Relaxed structures from a DFT study of an O vacancy near the interface of amorphous Al2O3 on amorphous In3GaZn2O8

They can include metastable forms and reference structures, such as a clean host or a free molecule. Learned potentials proposed many of the starting structures, and made any amorphous part.

A periodic cell (Al104Ga20In60O315Zn40, charge +1, net moment 1 μB), relaxed in HSE06:
539
Lattice="11 11 0 -11 11 0 0 0 26.1985" pbc="T T T"
O -3.385 9.513 0.242
O 0.303 10.039 0.205
O 0.397 21.069 0.192
O 7.538 9.462 0.253
In -2.7 14.536 0.312
In -2.756 3.516 0.413
O -5.448 7.212 0.636
O 5.538 7.169 0.58
In 2.587 3.74 0.656
Zn -7.103 11.254 0.716
In 2.576 14.741 0.675
Zn 6.915 11.221 0.794
Zn 3.582 11.334 0.762
O -1.747 5.158 1.032
Ga -5.254 5.319 1.047
In 3.458 7.458 1.097
O 1.304 7.703 1.138
In -1.584 9.001 1.064
Zn -3.528 11.369 1.067
O 5.994 14.186 1.143
O -4.946 14.384 1.114
O -1.746 16.116 1.088
Ga -5.253 16.346 1.091
In 3.473 18.466 1.107
O 1.321 18.697 1.138
In -1.619 20.09 1.093
O 3.861 5.235 1.421
In 0.124 5.971 1.433
O 3.873 16.222 1.416
In 0.095 17.018 1.407
Zn 0.084 2.389 1.619
O -1.955 13.098 1.622
Zn -0.028 13.373 1.599
O -1.787 2.25 1.709
O 3.258 9.67 1.744
O -5.366 11.386 1.676
O -7.711 9.629 1.761
Zn 1.324 9.687 1.947
Zn -9.636 9.756 1.936
O 3.289 13.021 1.923
O -7.734 13.093 1.904
O 1.024 3.987 2.274
O 1.003 14.89 2.269
O -1.534 7.456 2.421
O 5.862 11.115 2.435
O -1.542 18.47 2.395
O -2.216 10.486 2.562
O 8.873 10.491 2.584
O -10.116 11.776 2.594
O 0.827 11.78 2.566
In -5.673 13.174 2.642
Zn -2.522 5.687 2.732
O -4.461 5.675 2.756
In 5.357 13.113 2.772
O -4.468 16.73 2.78
Zn -2.533 16.706 2.772
O 3.913 7.27 3.148
O -7.096 7.222 3.183
Zn 4.135 5.17 3.431
Zn 4.132 16.157 3.427
Zn -2.109 2.687 3.543
Ga -0.694 11.059 3.478
Ga 10.342 11.065 3.518
Ga -8.613 12.53 3.466
Ga 2.328 12.521 3.47
Zn -2.224 13.625 3.492
O 0.583 6.483 3.621
In -6.832 9.365 3.633
O 0.209 9.424 3.629
In 4.258 9.439 3.579
O 0.544 17.444 3.594
O 0.261 20.413 3.624
O -3.936 12.75 3.855
O 7.167 12.954 3.946
O -1.556 4.478 4.045
O -4.867 8.988 4.048
O -1.616 15.379 4.008
Ga -0.798 7.696 4.133
O -6.191 14.5 4.119
Ga -0.8 18.707 4.101
O 6.126 8.937 4.226
In 7.262 10.694 4.16
O -7.381 11.349 4.247
O 4.737 14.493 4.178
In 0.663 4.41 4.313
Zn 2.326 7.081 4.308
O 3.51 11.334 4.286
In 0.619 15.373 4.299
Zn 2.279 18.047 4.305
In -3.671 10.626 4.353
O -0.959 1.456 4.627
In -4.55 6.923 4.557
In 6.429 6.908 4.606
O -1.087 12.42 4.584
O 2.692 5.24 4.836
O 2.645 16.219 4.82
O 1.795 2.551 4.886
O 1.744 13.536 4.892
O -2.474 7.179 5.011
O -2.457 18.093 4.983
O -8.103 8.659 5.248
O 2.928 8.692 5.229
Zn 1.166 9.465 5.39
Zn 1.141 20.466 5.399
O 8.825 10.148 5.594
In -4.701 13.834 5.561
In 6.313 13.886 5.611
O -4.131 4.998 5.672
O -2.133 10.128 5.699
O -4.152 15.956 5.675
O -0.145 8.053 5.897
O -0.174 19.064 5.878
Zn 4.341 11.501 6.033
O 6.361 11.496 5.997
In -2.028 4.921 6.083
Zn -6.672 11.497 6.059
O -4.64 11.471 6.056
In -2.056 15.931 6.052
O -5.802 6.986 6.234
In 3.112 14.868 6.225
O 0.082 15.851 6.25
In 3.081 3.887 6.27
O 0.144 4.822 6.29
O 5.148 6.904 6.265
Zn 1.149 1.578 6.52
In -1.794 12.024 6.548
In 9.15 12.022 6.497
Zn 1.202 12.569 6.566
O -6.492 13.392 6.586
O 4.52 13.385 6.606
O -2.917 13.888 6.723
O -2.891 2.933 6.755
In -2.121 19.378 6.834
In -2.084 8.349 6.907
O -9.849 10.641 6.875
O 1.091 10.643 6.874
Zn 0.4 6.538 7.07
In -7.124 8.232 7.137
In 3.893 8.243 7.115
Zn 0.353 17.55 7.067
Zn -5.138 5.488 7.288
Zn -5.155 16.427 7.301
O -0.385 13.122 7.45
O -0.413 2.044 7.481
O -1.638 6.351 7.644
O -6.678 10.262 7.596
O 4.318 10.274 7.583
O -1.669 17.381 7.631
O 2.12 2.784 7.771
O 2.137 13.818 7.77
O 1.798 7.739 7.861
O 7.164 8.719 7.942
O 1.773 18.737 7.862
O -3.814 8.716 7.994
In 6.443 10.742 7.998
O 4.169 15.729 8.047
O 4.152 4.689 8.084
In -4.543 10.732 8.053
Ga 0.928 9.436 8.226
Ga 0.923 20.45 8.229
O -2.616 11.55 8.45
O 8.362 11.54 8.41
In -6.994 13.5 8.698
In 4.016 13.521 8.698
O -0.813 9.061 8.764
In -3.239 13.765 8.842
O -0.825 20.102 8.77
O -4.191 4.819 8.906
O -5.047 12.692 8.939
O 5.957 12.701 8.932
In 7.77 13.763 8.855
O -4.193 15.797 8.914
In 0.354 2.978 9.122
In 0.356 14.001 9.129
O -6.623 7.995 9.214
O 4.375 8.008 9.207
Zn -2.377 5.569 9.268
Zn -2.381 16.577 9.251
O -1.579 3.814 9.723
O -1.588 14.819 9.718
Zn 2.256 7.502 9.819
In 6.544 8.121 9.841
O -9.174 9.615 9.835
O 1.833 9.622 9.827
In 3.972 10.072 9.848
Zn 2.234 18.498 9.821
In -4.448 8.118 9.886
In -7.037 10.061 9.86
In 4.784 5.205 10.046
O -7.707 12.016 9.967
O 3.302 12.026 9.958
In 4.785 16.223 10.022
O -4.924 10.145 10.188
O 6.084 10.148 10.157
In 9.244 11.09 10.218
O -0.112 1.267 10.321
Ga -0.87 8.043 10.348
In -1.761 11.117 10.279
O -0.098 12.265 10.289
Ga -0.881 19.049 10.337
O 1.777 3.768 10.395
O -2.512 7.175 10.416
O 1.778 14.783 10.397
O -2.525 18.187 10.398
O 0.508 6.912 10.643
Zn 1.557 11.428 10.65
O 0.488 17.904 10.634
Zn -9.455 11.422 10.66
O -6.423 14.252 10.707
O 4.578 14.27 10.695
Zn -5.077 12.661 10.943
O -3.06 12.697 10.92
Zn 5.932 12.651 10.932
O 7.951 12.677 10.9
O 3.186 6.316 11.05
O 3.178 17.32 11.048
O -5.023 6.495 11.14
O 5.976 6.509 11.124
O -1.183 9.508 11.522
O -1.185 20.508 11.516
Ga -8.053 13.828 11.575
Ga 2.955 13.84 11.572
In -1.817 2.976 11.9
In 1.384 5.338 11.854
In -1.836 14.009 11.909
In 1.382 16.343 11.859
O -7.289 9.523 12.015
O 3.713 9.531 12.01
Zn -3.166 6.412 12.169
Zn -3.181 17.442 12.16
In -6.543 7.468 12.299
In 4.461 7.479 12.292
O -8.91 12.351 12.298
O 2.092 12.363 12.287
O -0.183 4.003 12.434
O -0.184 15.003 12.44
O -3.072 4.551 12.628
O -3.082 15.579 12.632
O -4.797 8.532 12.728
O 6.202 8.538 12.735
O -5.669 12.215 12.702
O 5.336 12.22 12.695
O 2.885 4.152 12.846
Zn -5.498 10.325 12.805
Zn 5.502 10.33 12.808
O 2.884 15.156 12.849
O -0.984 1.412 13.303
Ga -1.097 8.971 13.314
O -0.983 12.409 13.286
Ga -1.095 19.977 13.307
O -2.326 7.593 13.513
O -2.325 18.601 13.512
Ga 0.835 1.456 13.596
Ga 0.837 12.461 13.587
O 0.607 8.397 13.746
In 2.451 9.448 13.658
In -8.546 9.45 13.664
O 0.609 19.4 13.743
O 0.856 5.69 14.002
O 3.392 7.531 14.01
O 0.855 16.692 14.001
O 3.391 18.53 14.015
Al -0.061 4.231 14.159
Ga -5.1 13.038 14.212
Ga 5.897 13.036 14.215
Al -0.057 15.232 14.166
Al -3.496 4.216 14.305
O -5.335 14.88 14.267
O 5.668 14.879 14.261
Al -3.503 15.225 14.306
Zn 3.833 4.477 14.389
O -3.291 13.424 14.441
Zn 3.837 15.47 14.392
O 7.703 13.417 14.46
In -3.895 8.51 14.605
In 7.109 8.524 14.605
O -9.648 10.973 14.563
O 1.353 10.977 14.553
O 0.932 2.899 14.731
O -4.654 10.459 14.684
O 6.353 10.475 14.687
O 0.932 13.896 14.733
O -1.585 9.947 14.828
O 9.418 9.951 14.825
O -1.567 4.497 15.049
Al 0.729 7.1 14.955
Al 0.732 18.104 14.953
O -1.564 15.497 15.057
In -1.854 12.093 15.203
In 9.139 12.091 15.215
O -3.732 5.7 15.374
O -3.732 16.705 15.376
O -7.953 9.385 15.732
O 3.046 9.388 15.725
O 4.04 5.782 15.918
O -0.813 7.266 15.867
Al -7.377 7.634 15.861
Al 3.623 7.641 15.858
O -5.744 12.579 15.936
O 5.248 12.58 15.94
O 4.04 16.774 15.919
O -0.809 18.271 15.862
Al -2.04 5.971 15.964
O -5.392 7.683 15.957
O 5.608 7.695 15.954
Al -2.039 16.982 15.959
O 1.906 6.882 16.217
O 1.906 17.88 16.216
O 3.009 3.54 16.275
Al -1.248 8.975 16.31
Al -9.188 10.54 16.269
Al 1.814 10.544 16.259
Al -4.849 11.069 16.3
Al 6.15 11.078 16.307
O 3.009 14.535 16.285
Al -1.245 19.979 16.304
Al -5.244 5.86 16.409
Al 5.755 5.875 16.409
Al 1.212 2.657 16.488
Al 1.22 13.654 16.494
O -2.937 8.489 16.625
O 8.067 8.494 16.621
O -0.622 2.083 16.676
Al 2.373 5.203 16.707
O -0.618 13.081 16.677
Al 2.371 16.2 16.706
O -3.168 11.423 16.781
O 7.83 11.421 16.802
O 0.28 9.738 16.929
O -8.966 12.161 16.885
O 2.05 12.158 16.883
Al -6.456 13.887 16.946
O 0.275 20.739 16.941
O 0.65 4.322 17.047
Al 4.541 13.879 16.963
O 0.647 15.325 17.037
O -5.27 15.203 17.233
O 5.732 15.191 17.235
Al -1.231 3.59 17.401
O -5.509 9.857 17.4
O 5.487 9.866 17.401
Al -1.22 14.605 17.382
O -2.114 5.175 17.546
Al -4.475 8.281 17.497
Al 6.526 8.3 17.493
O -2.106 16.19 17.543
O -2.96 13.916 17.816
O 8.038 13.904 17.843
O -7.165 7.766 17.868
O 3.834 7.774 17.866
O -4.388 6.419 17.974
O -4.383 17.437 17.966
Al -3.741 4.475 18.124
Al -3.733 15.487 18.106
O -8.421 10.285 18.218
O 2.579 10.286 18.226
Al -6.93 9.421 18.333
Al 4.072 9.427 18.345
Al -3.085 12.261 18.328
Al 7.915 12.249 18.358
O -6.808 13.054 18.436
O 2.534 5.324 18.459
O 4.205 13.055 18.464
O 2.534 16.321 18.456
Al 0.823 9.644 18.666
Al -8.467 12.161 18.705
Al 2.546 12.162 18.711
Al 0.822 20.648 18.678
O 1.425 2.595 18.834
O 1.422 13.593 18.815
Al 2.687 6.988 18.948
Al 2.69 17.982 18.954
Al 1.085 4.394 19.078
O -4.538 11.643 19.144
Al 1.093 15.393 19.086
O -0.802 3.517 19.19
O 1.31 8.029 19.165
O 6.811 8.585 19.245
O 6.464 11.642 19.177
O -0.804 14.523 19.179
O 1.316 19.029 19.16
O -4.208 8.559 19.252
O -0.864 9.117 19.259
O -0.852 20.13 19.297
O 0.023 5.783 19.446
O -1.686 11.923 19.36
O 9.329 11.918 19.378
Al -0.122 12.882 19.536
O 0.033 16.783 19.456
Al -0.114 1.88 19.56
O -10.221 11.229 19.579
O 0.752 11.224 19.565
Al -3.807 6.829 19.701
Al -3.795 17.859 19.684
O -3.518 4.78 19.879
Al -0.356 7.468 19.905
Al -5.936 12.585 19.933
O -3.515 15.786 19.86
Al -1.576 16.076 19.948
Al -0.345 18.471 19.912
Al -1.581 5.069 19.954
O -2.094 6.839 20.04
Al 5.069 12.587 19.984
O -2.086 17.844 20.032
O -6.484 9.409 20.132
O 4.512 9.406 20.138
Al -1.523 10.389 20.242
Al -4.637 10.037 20.265
Al 6.364 10.04 20.289
Al 9.481 10.395 20.285
O -7.649 11.921 20.388
O 3.335 11.925 20.404
O 3.405 6.829 20.549
O 3.417 17.812 20.55
O 5.908 6.45 20.85
O 1.81 4.352 20.912
O -5.082 6.43 20.896
O -5.121 13.906 20.917
O 1.825 15.342 20.905
O -3.039 10.225 21.035
O 5.906 13.874 20.991
O 7.96 10.256 21.069
O 0.439 1.92 21.303
Al -6.196 7.805 21.297
Al 4.803 7.822 21.288
O 0.424 12.93 21.279
Al -4.879 15.702 21.272
Al 6.122 15.674 21.348
Al -7.22 10.524 21.449
O -5.419 11.437 21.37
O 5.547 11.411 21.395
Al 3.771 10.529 21.481
Al -10.047 11.212 21.475
Al 0.922 11.217 21.455
O -1.171 4.652 21.627
Al 2.916 5.543 21.636
O 0.13 7.457 21.62
O -8.925 9.854 21.56
O 2.053 9.868 21.556
O -1.181 15.658 21.63
Al 2.926 16.528 21.649
O 0.142 18.465 21.621
O -0.62 10.433 21.735
O 10.405 10.454 21.77
O -4.87 8.848 21.968
O 6.147 8.835 21.961
Al 1.358 3.13 22.095
Al 1.352 14.128 22.087
O 4.336 4.618 22.189
Al -4.535 12.787 22.233
O 4.335 15.598 22.227
Al 6.502 12.715 22.326
Al 1.677 8.185 22.38
Al 1.682 19.175 22.399
Al 0.089 5.777 22.509
Al 0.088 16.79 22.517
O -7.396 8.274 22.595
O 3.592 8.314 22.575
Al -3.44 9.569 22.612
Al 7.529 9.625 22.652
O -2.875 13.304 22.695
O 8.157 13.334 22.724
O 1.86 6.335 22.805
O -3.828 15.888 22.768
O 1.862 17.326 22.805
O -3.836 4.888 22.859
Al -2.179 4.155 23.005
O -8.253 13.434 23.015
O 2.723 13.431 23.026
Al -2.202 15.103 22.965
O -7.004 10.927 23.246
O 0.626 4.073 23.343
O 3.939 10.945 23.299
O 0.615 15.072 23.332
O -2.037 8.888 23.438
Al -0.575 10.002 23.423
O 8.946 8.953 23.478
O -9.942 11.423 23.494
O 0.956 11.428 23.452
Al -6.893 14.442 23.483
Al 4.112 14.413 23.529
Al -0.573 21.028 23.46
O -3.94 11.068 23.568
O 6.992 11.112 23.559
O -1.245 5.883 23.735
O -5.441 13.431 23.659
O 5.557 13.402 23.703
O -1.197 16.954 23.748
O 0.722 8.819 23.856
Al -8.3 11.874 23.896
Al 2.597 11.87 23.886
O 0.709 19.813 23.867
O 4.99 6.488 24.031
O -6.036 6.434 24.117
Al -4.461 16.826 24.145
Al -6.887 7.905 24.224
Al 4.104 7.936 24.199
Al -2.627 12.357 24.206
Al -4.48 5.79 24.263
Al -5.579 10.784 24.292
Al 5.379 10.829 24.332
Al 8.573 12.556 24.283
Al -1.798 7.378 24.397
Al -1.773 18.431 24.403
O -1.64 3.362 24.63
O -1.243 11.303 24.565
O 9.851 11.357 24.585
O -1.684 14.44 24.599
O -5.636 9.109 24.821
O 5.341 9.125 24.813
O -3.473 18.148 24.814
O -3.486 7.154 24.859
Al 0.096 3.812 24.977
Al 0.057 14.829 24.956
O 2.786 8.039 25.349
Al 0.47 11.587 25.349
O 3.984 14.384 25.315
O -6.968 14.453 25.277
Al -10.391 11.587 25.363
O -4.398 15.634 25.445
O 2.792 19.054 25.355
Al -5.211 13.947 25.488
O -4.407 4.653 25.616
Al 0.985 8.385 25.608
O -8.505 11.611 25.591
O 2.292 11.62 25.563
O -3.686 12.823 25.591
O 7.446 12.796 25.65
Al 5.661 13.576 25.599
Al 0.997 19.411 25.628
O -0.754 7.728 25.762
Al 6.509 8.227 25.796
O 5.163 11.761 25.834
O -0.78 18.802 25.808
O 0.532 2.304 25.863
Al -4.462 8.272 25.861
O 0.358 13.297 25.857
O 1.033 4.92 25.977
O 1.003 15.902 25.994
